Relaxed surfaces of Zn5I2O12 (P312)

Miller indices refer to the conventional cell with roughly a = 5.1 Å, c = 9.1 Å. A slab's termination, or an adsorbate's site, needn't be the most stable one. Unless it was free, the lattice is the bulk crystal's, which may come from another functional.

A (0001) slab (8 I, 48 O and 20 Zn atoms), relaxed in r2SCAN with the first 42 atoms held:
76
Lattice="5.1056 0 0 0 8.8432 0 0 0 32.4305" pbc="T T F"
Zn 2.553 1.474 11.678
Zn 0 2.948 11.678
Zn 0 5.895 11.678
Zn 2.553 7.369 11.678
O 4.358 1.42 12.869
O 1.697 3.064 12.869
O 4.156 4.359 12.869
O 1.805 5.842 12.869
O 4.249 7.486 12.869
O 1.604 8.78 12.869
I 0 0 13.915
I 2.553 4.422 13.915
Zn 0 2.948 14.46
Zn 2.553 7.369 14.46
O 3.569 0.068 14.993
O 0.827 1.296 14.993
O 3.262 3.057 14.993
O 1.016 4.49 14.993
O 3.38 5.718 14.993
O 0.709 7.479 14.993
Zn 2.553 1.474 16.215
Zn 0 5.895 16.215
O 1.536 0.068 17.437
O 4.278 1.296 17.437
O 1.844 3.057 17.437
O 4.089 4.49 17.437
O 1.725 5.718 17.437
O 4.397 7.479 17.437
Zn 0 2.948 17.971
Zn 2.553 7.369 17.971
I 0 0 18.516
I 2.553 4.422 18.516
O 0.747 1.42 19.561
O 3.409 3.064 19.561
O 0.949 4.359 19.561
O 3.3 5.842 19.561
O 0.856 7.486 19.561
O 3.502 8.78 19.561
Zn 2.553 1.474 20.753
Zn 0 2.948 20.753
Zn 0 5.895 20.753
Zn 2.553 7.369 20.753
Zn 0.092 2.813 8.285
O 1.909 3.127 8.284
O 4.123 4.4 8.31
O 1.899 5.743 8.318
O 4.382 7.572 8.321
O 1.42 0.175 8.35
O 4.178 1.294 8.419
Zn 2.522 7.558 8.558
Zn 0.057 5.919 8.874
I 2.6 4.35 9.445
I 5.077 0.104 9.477
O 0.96 4.475 10.436
O 3.44 5.794 10.432
O 0.817 7.426 10.431
O 3.362 3.054 10.545
O 3.483 8.785 10.522
O 0.766 1.432 10.563
O 4.176 4.363 21.909
O 1.786 5.854 21.868
O 4.297 7.476 21.885
O 1.592 0.054 21.995
O 4.218 1.373 21.999
O 1.736 3.005 21.999
I 2.581 4.525 22.953
I 5.059 8.772 22.986
Zn 2.496 1.498 23.556
Zn 0.031 3.137 23.872
O 3.481 5.716 24.012
O 0.654 1.321 24.113
O 3.276 3.15 24.11
O 1.133 4.597 24.08
Zn 2.461 7.235 24.146
O 0.644 7.548 24.147
O 3.536 8.822 24.12

A (0001) slab (4 I, 24 O and 10 Zn atoms), relaxed in r2SCAN with the first 19 atoms held:
38
Lattice="5.1056 0 0 -2.5528 4.4216 0 0 0 31.2086" pbc="T T F"
Zn 2.553 1.474 11.678
Zn 0 2.948 11.678
O -0.747 1.42 12.869
O 1.697 3.064 12.869
O -0.949 4.359 12.869
I 0 0 13.915
Zn 0 2.948 14.46
O 3.569 0.068 14.993
O 0.827 1.296 14.993
O 3.262 3.057 14.993
Zn 2.553 1.474 16.215
O 1.536 0.068 17.437
O 4.278 1.296 17.437
O 1.844 3.057 17.437
Zn 0 2.948 17.971
I 0 0 18.516
O 0.747 1.42 19.561
O -1.697 3.064 19.561
O 0.949 4.359 19.561
O -0.697 1.326 8.13
Zn 2.553 1.474 8.096
O 1.753 3.155 8.13
O -1.056 4.362 8.13
Zn 0 2.948 8.946
I 0 0 9.392
O 0.853 1.517 10.388
O -1.666 2.924 10.388
O 0.812 4.402 10.388
Zn 2.553 1.474 20.746
Zn 0 2.948 20.874
O -0.797 1.387 21.895
O 1.75 3.038 21.895
O -0.953 4.419 21.895
I 0 0 22.931
Zn 0 2.948 24.008
O 3.619 0.042 24.054
O 0.779 1.267 24.054
O 3.26 3.113 24.054
